Relaxed structures: P4/nmm NdSF(001) on P63/mmc MoS2(0001)

5 cells of NdSF(001) on 9 of MoS2(0001), with [110] along [1-100]; the film is strained by +2.8% and −1.1% in the plane and −0.8% along its normal. The learned potential PET-MAD placed the film on the substrate, for up to three pairs of terminations. DFT then relaxed up to 6 Å on each side of the interface, with the rest of the substrate held and the rest of the film rigid, and the same atoms of each slab alone.

The interface (30 F, 36 Mo, 30 Nd and 102 S atoms), relaxed in r2SCAN+rVV10:
198
Lattice="0 5.4989 0 -14.2865 -2.7494 0 0 0 57.6" pbc="T T F"
S -12.7 -1.832 6.955
S -9.526 -1.832 6.955
S -11.113 0.918 6.955
S -7.938 0.918 6.955
S -4.763 0.918 6.955
S -1.589 0.918 6.955
S -6.351 3.667 6.955
S -3.176 3.667 6.955
S -0.001 3.667 6.955
Mo -11.114 -0.916 8.511
Mo -7.939 -0.916 8.511
Mo -4.764 -0.916 8.511
Mo -12.701 1.833 8.511
Mo -9.527 1.833 8.511
Mo -6.352 1.833 8.511
Mo -3.177 1.833 8.511
Mo -0.002 1.833 8.511
Mo -1.59 4.583 8.511
S -12.701 -1.831 10.066
S -9.526 -1.831 10.066
S -11.114 0.918 10.066
S -7.939 0.918 10.066
S -4.764 0.918 10.066
S -1.589 0.918 10.066
S -6.352 3.668 10.066
S -3.177 3.668 10.066
S -0.002 3.668 10.066
S -11.112 -0.916 13.116
S -7.937 -0.916 13.116
S -4.762 -0.916 13.116
S -12.699 1.833 13.116
S -9.524 1.833 13.116
S -6.349 1.833 13.116
S -3.175 1.833 13.116
S 0 1.833 13.116
S -1.587 4.582 13.116
Mo -12.699 -1.833 14.672
Mo -9.524 -1.833 14.672
Mo -11.112 0.916 14.672
Mo -7.937 0.916 14.672
Mo -4.762 0.916 14.672
Mo -1.587 0.916 14.672
Mo -6.349 3.666 14.672
Mo -3.175 3.666 14.672
Mo 0 3.666 14.672
S -11.112 -0.916 16.227
S -7.937 -0.916 16.227
S -4.762 -0.916 16.227
S -12.699 1.833 16.227
S -9.524 1.833 16.227
S -6.349 1.833 16.227
S -3.175 1.833 16.227
S 0 1.833 16.227
S -1.587 4.582 16.227
S -12.699 -1.833 19.317
S -9.524 -1.833 19.317
S -11.112 0.916 19.317
S -7.937 0.916 19.317
S -4.762 0.916 19.317
S -1.587 0.916 19.317
S -6.349 3.666 19.317
S -3.175 3.666 19.317
S 0 3.666 19.317
Mo -11.112 -0.916 20.873
Mo -7.937 -0.916 20.873
Mo -4.762 -0.916 20.873
Mo -12.699 1.833 20.873
Mo -9.524 1.833 20.873
Mo -6.349 1.833 20.873
Mo -3.175 1.833 20.873
Mo 0 1.833 20.873
Mo -1.587 4.582 20.873
S -12.699 -1.833 22.429
S -9.524 -1.833 22.429
S -11.112 0.916 22.429
S -7.937 0.916 22.429
S -4.762 0.916 22.429
S -1.587 0.916 22.429
S -6.349 3.666 22.429
S -3.175 3.666 22.429
S 0 3.666 22.429
S -14.284 -0.924 25.479
S -11.115 -0.924 25.479
S -7.936 -0.922 25.478
S -12.699 1.822 25.48
S -9.525 1.829 25.479
S -6.347 1.823 25.479
S -3.176 1.827 25.479
S -4.764 4.572 25.48
S -1.587 4.578 25.479
Mo -12.699 -1.846 27.035
Mo -11.111 0.907 27.035
Mo -7.936 0.912 27.032
Mo -4.761 0.905 27.035
Mo -1.587 0.915 27.03
Mo -9.525 3.664 27.03
Mo -6.352 3.654 27.035
Mo -3.175 3.66 27.033
Mo -0.001 3.657 27.034
S -14.283 -0.926 28.589
S -11.116 -0.928 28.589
S -7.938 -0.916 28.587
S -12.698 1.812 28.588
S -9.524 1.838 28.586
S -6.345 1.815 28.588
S -3.175 1.83 28.588
S -4.767 4.563 28.588
S -1.588 4.589 28.586
S -12.788 -2.338 31.762
S -9.929 0.386 31.755
S -4.214 0.404 31.761
S -7.074 3.149 31.759
S -1.359 3.133 31.753
Nd -12.787 0.396 32.663
Nd -7.073 0.395 32.664
Nd -1.358 0.395 32.665
Nd -9.93 3.144 32.665
Nd -4.215 3.145 32.665
F -14.217 -0.979 34.223
F -11.357 -0.979 34.223
F -8.502 -0.98 34.221
F -5.644 -0.979 34.219
F -14.216 1.769 34.216
F -11.358 1.769 34.216
F -8.502 1.769 34.218
F -5.645 1.77 34.221
F -2.786 1.77 34.222
F -2.786 4.518 34.217
Nd -12.787 -2.354 35.771
Nd -9.93 0.394 35.772
Nd -4.215 0.395 35.772
Nd -7.073 3.144 35.772
Nd -1.358 3.144 35.773
S -12.787 0.395 36.61
S -7.073 0.395 36.61
S -1.358 0.395 36.61
S -9.93 3.144 36.61
S -4.215 3.144 36.61
S -12.786 -2.355 38.661
S -9.929 0.394 38.661
S -4.214 0.394 38.661
S -7.071 3.143 38.661
S -1.357 3.143 38.661
Nd -12.787 0.393 39.5
Nd -7.073 0.393 39.5
Nd -1.358 0.393 39.5
Nd -9.93 3.142 39.5
Nd -4.216 3.142 39.5
F -14.216 -0.981 41.058
F -11.359 -0.98 41.06
F -8.502 -0.981 41.058
F -5.644 -0.98 41.06
F -14.216 1.769 41.06
F -11.359 1.768 41.058
F -8.502 1.769 41.06
F -5.644 1.768 41.058
F -2.787 1.769 41.06
F -2.787 4.517 41.058
Nd -12.787 -2.355 42.617
Nd -9.93 0.395 42.617
Nd -4.215 0.395 42.617
Nd -7.072 3.144 42.617
Nd -1.358 3.144 42.617
S -12.787 0.395 43.456
S -7.073 0.395 43.456
S -1.358 0.395 43.456
S -9.93 3.144 43.456
S -4.215 3.144 43.456
S -12.786 -2.355 45.507
S -9.929 0.394 45.507
S -4.214 0.394 45.507
S -7.071 3.143 45.507
S -1.357 3.143 45.507
Nd -12.79 0.392 46.389
Nd -7.075 0.392 46.389
Nd -1.361 0.392 46.389
Nd -9.933 3.141 46.389
Nd -4.218 3.141 46.389
F -14.215 -0.983 48.018
F -11.354 -0.985 48.019
F -8.5 -0.983 48.018
F -5.64 -0.985 48.019
F -14.212 1.765 48.019
F -11.358 1.767 48.018
F -8.497 1.765 48.019
F -5.643 1.767 48.018
F -2.783 1.765 48.019
F -2.786 4.516 48.018
Nd -12.787 -2.36 49.665
Nd -9.929 0.389 49.665
Nd -4.215 0.389 49.665
Nd -7.072 3.139 49.665
Nd -1.357 3.139 49.665
S -12.786 0.393 50.604
S -7.071 0.394 50.604
S -1.357 0.394 50.604
S -9.929 3.143 50.604
S -4.214 3.143 50.604

The strained slab of P4/nmm NdSF(001) alone (30 F, 30 Nd and 30 S atoms), relaxed in r2SCAN+rVV10:
90
Lattice="0 5.4989 0 -14.2865 -2.7494 0 0 0 33.6" pbc="T T F"
S -12.789 -2.363 7.46
S -9.931 0.387 7.46
S -4.217 0.387 7.461
S -7.074 3.136 7.46
S -1.359 3.136 7.46
Nd -12.789 0.387 8.388
Nd -7.074 0.387 8.388
Nd -1.359 0.386 8.389
Nd -9.931 3.136 8.388
Nd -4.217 3.136 8.388
F -14.216 -0.989 9.952
F -11.359 -0.987 9.952
F -8.502 -0.989 9.952
F -5.644 -0.987 9.952
F -14.216 1.762 9.952
F -11.359 1.76 9.952
F -8.502 1.762 9.952
F -5.645 1.76 9.952
F -2.787 1.762 9.952
F -2.787 4.51 9.952
Nd -12.787 -2.363 11.507
Nd -9.93 0.387 11.507
Nd -4.215 0.387 11.507
Nd -7.072 3.136 11.507
Nd -1.358 3.136 11.507
S -12.787 0.387 12.351
S -7.072 0.387 12.351
S -1.358 0.387 12.351
S -9.93 3.136 12.351
S -4.215 3.136 12.351
S -12.786 -2.363 14.403
S -9.928 0.386 14.403
S -4.214 0.386 14.403
S -7.071 3.136 14.403
S -1.356 3.136 14.403
Nd -12.787 0.385 15.241
Nd -7.073 0.385 15.241
Nd -1.358 0.385 15.241
Nd -9.93 3.135 15.241
Nd -4.215 3.135 15.241
F -14.216 -0.989 16.799
F -11.359 -0.988 16.801
F -8.501 -0.989 16.799
F -5.644 -0.988 16.801
F -14.216 1.762 16.801
F -11.358 1.76 16.799
F -8.501 1.762 16.801
F -5.644 1.76 16.799
F -2.787 1.761 16.801
F -2.787 4.51 16.799
Nd -12.787 -2.362 18.358
Nd -9.929 0.387 18.358
Nd -4.215 0.387 18.358
Nd -7.072 3.137 18.358
Nd -1.357 3.137 18.358
S -12.787 0.387 19.197
S -7.072 0.387 19.197
S -1.358 0.387 19.197
S -9.93 3.136 19.197
S -4.215 3.136 19.197
S -12.786 -2.363 21.249
S -9.928 0.386 21.249
S -4.214 0.386 21.249
S -7.071 3.136 21.249
S -1.356 3.136 21.249
Nd -12.79 0.384 22.131
Nd -7.075 0.384 22.131
Nd -1.36 0.384 22.131
Nd -9.932 3.133 22.131
Nd -4.218 3.133 22.131
F -14.215 -0.99 23.76
F -11.354 -0.992 23.76
F -8.5 -0.99 23.76
F -5.639 -0.992 23.76
F -14.211 1.757 23.76
F -11.357 1.759 23.76
F -8.497 1.757 23.76
F -5.643 1.759 23.76
F -2.782 1.757 23.76
F -2.786 4.508 23.76
Nd -12.786 -2.368 25.407
Nd -9.929 0.381 25.407
Nd -4.215 0.381 25.407
Nd -7.072 3.131 25.407
Nd -1.357 3.131 25.407
S -12.786 0.386 26.345
S -7.071 0.386 26.345
S -1.357 0.386 26.345
S -9.928 3.135 26.345
S -4.214 3.135 26.345
